Relaxed structures from a DFT study of CH3NHCCH2 adsorbed on Rh(111)

They can include metastable forms and reference structures, such as a clean host or a free molecule. Learned potentials proposed many of the starting structures, and made any amorphous part.

A slab (C3H6NRh64), relaxed in rev-vdW-DF2 with the first 32 atoms held:
74
Lattice="10.7803 0 0 -5.3901 9.336 0 0 0 25" pbc="T T F"
Rh 0 1.556 6
Rh 2.695 1.556 6
Rh 5.39 1.556 6
Rh 8.085 1.556 6
Rh -1.347 3.89 6
Rh 1.347 3.89 6
Rh 4.043 3.89 6
Rh 6.738 3.89 6
Rh -2.695 6.224 6
Rh 0 6.224 6
Rh 2.695 6.224 6
Rh 5.39 6.224 6
Rh -4.043 8.558 6
Rh -1.348 8.558 6
Rh 1.348 8.558 6
Rh 4.043 8.558 6
Rh 1.347 0.778 8.2
Rh 4.043 0.778 8.2
Rh 6.738 0.778 8.2
Rh 9.433 0.778 8.2
Rh 0 3.112 8.2
Rh 2.695 3.112 8.2
Rh 5.39 3.112 8.2
Rh 8.085 3.112 8.2
Rh -1.347 5.446 8.2
Rh 1.347 5.446 8.2
Rh 4.043 5.446 8.2
Rh 6.738 5.446 8.2
Rh -2.695 7.78 8.2
Rh 0 7.78 8.2
Rh 2.695 7.78 8.2
Rh 5.39 7.78 8.2
Rh 0.003 0 10.371
Rh 2.686 0.009 10.372
Rh 5.375 -0.001 10.373
Rh 8.08 0.004 10.366
Rh -1.346 2.335 10.359
Rh 1.346 2.327 10.369
Rh 4.029 2.328 10.376
Rh 6.724 2.339 10.355
Rh -0.007 4.672 10.368
Rh 2.688 4.666 10.367
Rh 5.378 4.675 10.37
Rh 8.074 4.68 10.36
Rh -4.048 7.025 10.395
Rh -1.358 7.02 10.382
Rh 1.34 7.005 10.363
Rh 4.039 7.006 10.364
Rh -0.057 1.591 12.51
Rh 5.401 1.573 12.515
Rh 8.063 1.569 12.528
Rh -1.368 3.899 12.529
Rh 1.336 3.896 12.537
Rh 4.024 3.883 12.54
Rh 6.726 3.893 12.529
Rh -2.705 6.203 12.524
Rh 0.001 6.209 12.528
Rh 2.687 6.222 12.529
Rh 5.374 6.222 12.535
Rh 1.355 8.562 12.528
Rh 4.01 8.556 12.528
Rh 2.677 1.575 12.649
Rh -1.31 8.532 12.584
Rh -4.081 8.55 12.667
C 2.404 0.311 14.196
N -1.776 8.98 14.62
C -4.251 9.268 14.717
H 4.334 0.343 14.846
H 0.344 0.686 14.778
H -2.47 7.093 15.255
H -4.344 8.467 15.459
C -1.82 7.899 15.623
H -0.804 7.502 15.736
H -2.193 8.275 16.589

A slab (C3H6NRh64), relaxed in rev-vdW-DF2 with the first 32 atoms held:
74
Lattice="10.7803 0 0 -5.3901 9.336 0 0 0 25" pbc="T T F"
Rh 0 1.556 6
Rh 2.695 1.556 6
Rh 5.39 1.556 6
Rh 8.085 1.556 6
Rh -1.347 3.89 6
Rh 1.347 3.89 6
Rh 4.043 3.89 6
Rh 6.738 3.89 6
Rh -2.695 6.224 6
Rh 0 6.224 6
Rh 2.695 6.224 6
Rh 5.39 6.224 6
Rh -4.043 8.558 6
Rh -1.348 8.558 6
Rh 1.348 8.558 6
Rh 4.043 8.558 6
Rh 1.347 0.778 8.2
Rh 4.043 0.778 8.2
Rh 6.738 0.778 8.2
Rh 9.433 0.778 8.2
Rh 0 3.112 8.2
Rh 2.695 3.112 8.2
Rh 5.39 3.112 8.2
Rh 8.085 3.112 8.2
Rh -1.347 5.446 8.2
Rh 1.347 5.446 8.2
Rh 4.043 5.446 8.2
Rh 6.738 5.446 8.2
Rh -2.695 7.78 8.2
Rh 0 7.78 8.2
Rh 2.695 7.78 8.2
Rh 5.39 7.78 8.2
Rh 2.689 0.004 10.365
Rh 5.384 0.002 10.364
Rh 8.073 0.007 10.37
Rh 10.768 0.012 10.358
Rh 4.037 2.341 10.362
Rh 6.736 2.342 10.366
Rh -1.349 2.35 10.376
Rh 1.341 2.352 10.373
Rh -2.689 4.672 10.37
Rh -0.011 4.671 10.371
Rh 2.676 4.67 10.381
Rh 5.383 4.673 10.369
Rh -1.348 7 10.37
Rh 1.324 6.995 10.397
Rh 4.026 7.006 10.359
Rh 6.737 7 10.357
Rh -0.008 1.538 12.514
Rh 2.698 1.546 12.524
Rh 5.389 1.565 12.529
Rh 8.081 1.579 12.539
Rh 4.054 3.897 12.532
Rh 6.726 3.898 12.537
Rh 2.707 6.242 12.526
Rh 5.371 6.237 12.529
Rh -2.757 6.256 12.509
Rh -4.064 8.57 12.527
Rh -1.364 8.589 12.528
Rh 1.343 8.575 12.536
Rh 4.032 8.565 12.529
Rh 1.387 3.859 12.59
Rh -1.372 3.899 12.653
Rh -0.013 6.266 12.667
C -0.415 4.806 14.181
N 0.81 4.144 14.602
C -0.72 6.076 14.73
H -1.761 6.41 14.808
H -0.049 2.268 15.034
H 1.465 4.82 15.023
C 0.638 2.985 15.506
H -0.043 6.529 15.469
H 1.614 2.508 15.658
H 0.214 3.317 16.468

A slab (C3H6NRh64), relaxed in rev-vdW-DF2 with the first 32 atoms held:
74
Lattice="10.7803 0 0 -5.3901 9.336 0 0 0 25" pbc="T T F"
Rh 0 1.556 6
Rh 2.695 1.556 6
Rh 5.39 1.556 6
Rh 8.085 1.556 6
Rh -1.347 3.89 6
Rh 1.347 3.89 6
Rh 4.043 3.89 6
Rh 6.738 3.89 6
Rh -2.695 6.224 6
Rh 0 6.224 6
Rh 2.695 6.224 6
Rh 5.39 6.224 6
Rh -4.043 8.558 6
Rh -1.348 8.558 6
Rh 1.348 8.558 6
Rh 4.043 8.558 6
Rh 1.347 0.778 8.2
Rh 4.043 0.778 8.2
Rh 6.738 0.778 8.2
Rh 9.433 0.778 8.2
Rh 0 3.112 8.2
Rh 2.695 3.112 8.2
Rh 5.39 3.112 8.2
Rh 8.085 3.112 8.2
Rh -1.347 5.446 8.2
Rh 1.347 5.446 8.2
Rh 4.043 5.446 8.2
Rh 6.738 5.446 8.2
Rh -2.695 7.78 8.2
Rh 0 7.78 8.2
Rh 2.695 7.78 8.2
Rh 5.39 7.78 8.2
Rh 2.69 -0.001 10.355
Rh 5.384 0.001 10.37
Rh 10.774 0 10.366
Rh 1.348 2.343 10.366
Rh 4.033 2.344 10.363
Rh 6.728 2.337 10.366
Rh 9.43 2.337 10.366
Rh 0.006 4.67 10.369
Rh 2.689 4.668 10.386
Rh 5.373 4.667 10.371
Rh 8.078 4.667 10.373
Rh -1.347 6.997 10.366
Rh 1.346 6.995 10.37
Rh 4.033 6.995 10.373
Rh 6.725 6.996 10.366
Rh 2.689 9.335 10.363
Rh 2.688 1.507 12.501
Rh -0.011 1.558 12.535
Rh 5.379 1.558 12.537
Rh 8.076 1.565 12.53
Rh -1.343 3.887 12.534
Rh 6.717 3.889 12.535
Rh -2.705 6.221 12.533
Rh -0.028 6.24 12.527
Rh 5.397 6.235 12.525
Rh -4.05 8.555 12.531
Rh -1.361 8.556 12.531
Rh 1.334 8.578 12.53
Rh 4.039 8.576 12.53
Rh 1.339 3.885 12.646
Rh 2.684 6.279 12.6
Rh 4.028 3.882 12.653
C 2.719 4.167 14.248
C 2.687 5.608 14.564
H 2.643 2.269 14.975
H 1.778 5.946 15.092
H 3.597 5.986 15.063
N 2.645 3.256 15.245
C 2.451 3.579 16.651
H 1.437 3.969 16.835
H 3.181 4.334 16.975
H 2.593 2.667 17.243

A slab (C3H6NRh64), relaxed in rev-vdW-DF2 with the first 32 atoms held:
74
Lattice="10.7803 0 0 -5.3901 9.336 0 0 0 25" pbc="T T F"
Rh 0 1.556 6
Rh 2.695 1.556 6
Rh 5.39 1.556 6
Rh 8.085 1.556 6
Rh -1.347 3.89 6
Rh 1.347 3.89 6
Rh 4.043 3.89 6
Rh 6.738 3.89 6
Rh -2.695 6.224 6
Rh 0 6.224 6
Rh 2.695 6.224 6
Rh 5.39 6.224 6
Rh -4.043 8.558 6
Rh -1.348 8.558 6
Rh 1.348 8.558 6
Rh 4.043 8.558 6
Rh 1.347 0.778 8.2
Rh 4.043 0.778 8.2
Rh 6.738 0.778 8.2
Rh 9.433 0.778 8.2
Rh 0 3.112 8.2
Rh 2.695 3.112 8.2
Rh 5.39 3.112 8.2
Rh 8.085 3.112 8.2
Rh -1.347 5.446 8.2
Rh 1.347 5.446 8.2
Rh 4.043 5.446 8.2
Rh 6.738 5.446 8.2
Rh -2.695 7.78 8.2
Rh 0 7.78 8.2
Rh 2.695 7.78 8.2
Rh 5.39 7.78 8.2
Rh 2.689 0.003 10.364
Rh 5.391 0.009 10.366
Rh 8.079 0.017 10.376
Rh 10.77 0.006 10.364
Rh 1.335 2.335 10.371
Rh 4.045 2.337 10.366
Rh 6.735 2.339 10.383
Rh 9.413 2.33 10.377
Rh -0.014 4.665 10.366
Rh 2.696 4.67 10.364
Rh 5.39 4.664 10.376
Rh 8.07 4.66 10.377
Rh -1.355 7.002 10.366
Rh 1.347 7.01 10.364
Rh 4.038 7.006 10.371
Rh 6.732 7 10.365
Rh -0.002 1.558 12.54
Rh 2.685 1.559 12.53
Rh 5.347 1.553 12.538
Rh -1.327 3.907 12.517
Rh 1.345 3.896 12.531
Rh 4.026 3.898 12.531
Rh -2.7 6.242 12.529
Rh -0.002 6.228 12.531
Rh 2.687 6.226 12.53
Rh 5.381 6.235 12.532
Rh 1.332 8.548 12.521
Rh -4.05 8.564 12.531
Rh -1.359 8.557 12.534
Rh 4.041 8.561 12.53
Rh 6.733 3.908 12.626
Rh 8.075 1.553 12.707
C 7.477 2 14.513
C 7.113 3.423 14.625
H 7.968 4.048 14.932
H 1.357 8.589 14.993
H 3.108 8.852 15.246
H 6.23 3.626 15.258
N 7.295 1.214 15.566
C 2.108 9.113 15.623
H 6.909 1.652 16.404
H 1.999 8.777 16.662

A slab (C3H6NRh64), relaxed in rev-vdW-DF2 with the first 32 atoms held:
74
Lattice="10.7803 0 0 -5.3901 9.336 0 0 0 25" pbc="T T F"
Rh 0 1.556 6
Rh 2.695 1.556 6
Rh 5.39 1.556 6
Rh 8.085 1.556 6
Rh -1.347 3.89 6
Rh 1.347 3.89 6
Rh 4.043 3.89 6
Rh 6.738 3.89 6
Rh -2.695 6.224 6
Rh 0 6.224 6
Rh 2.695 6.224 6
Rh 5.39 6.224 6
Rh -4.043 8.558 6
Rh -1.348 8.558 6
Rh 1.348 8.558 6
Rh 4.043 8.558 6
Rh 1.347 0.778 8.2
Rh 4.043 0.778 8.2
Rh 6.738 0.778 8.2
Rh 9.433 0.778 8.2
Rh 0 3.112 8.2
Rh 2.695 3.112 8.2
Rh 5.39 3.112 8.2
Rh 8.085 3.112 8.2
Rh -1.347 5.446 8.2
Rh 1.347 5.446 8.2
Rh 4.043 5.446 8.2
Rh 6.738 5.446 8.2
Rh -2.695 7.78 8.2
Rh 0 7.78 8.2
Rh 2.695 7.78 8.2
Rh 5.39 7.78 8.2
Rh 2.692 0.003 10.364
Rh 5.392 0.009 10.373
Rh 8.073 0.008 10.367
Rh 10.77 0.004 10.363
Rh 1.339 2.332 10.374
Rh 4.048 2.336 10.369
Rh 6.731 2.334 10.386
Rh 9.411 2.329 10.376
Rh -0.015 4.66 10.364
Rh 2.693 4.663 10.363
Rh 5.386 4.662 10.369
Rh 8.075 4.66 10.371
Rh -1.355 7.002 10.365
Rh 1.342 7.004 10.362
Rh 4.036 7.004 10.368
Rh 6.731 7.001 10.362
Rh -0.019 1.554 12.537
Rh 2.7 1.553 12.534
Rh -1.343 3.898 12.524
Rh 1.337 3.887 12.533
Rh 4.014 3.902 12.526
Rh -2.7 6.24 12.53
Rh -0.012 6.213 12.526
Rh 2.685 6.217 12.525
Rh 5.375 6.245 12.529
Rh 1.337 8.517 12.519
Rh -4.052 8.566 12.529
Rh -1.369 8.559 12.533
Rh 4.039 8.561 12.532
Rh 5.383 1.549 12.645
Rh 6.72 3.941 12.586
Rh 8.067 1.551 12.667
C 6.844 1.831 14.293
C 6.704 3.286 14.546
H 0.925 8.417 14.695
H 7.585 3.725 15.046
H 5.769 3.575 15.059
H 2.626 8.675 15.233
N 6.756 1.031 15.381
C 1.577 8.94 15.441
H 6.523 1.494 16.259
H 1.292 8.57 16.434
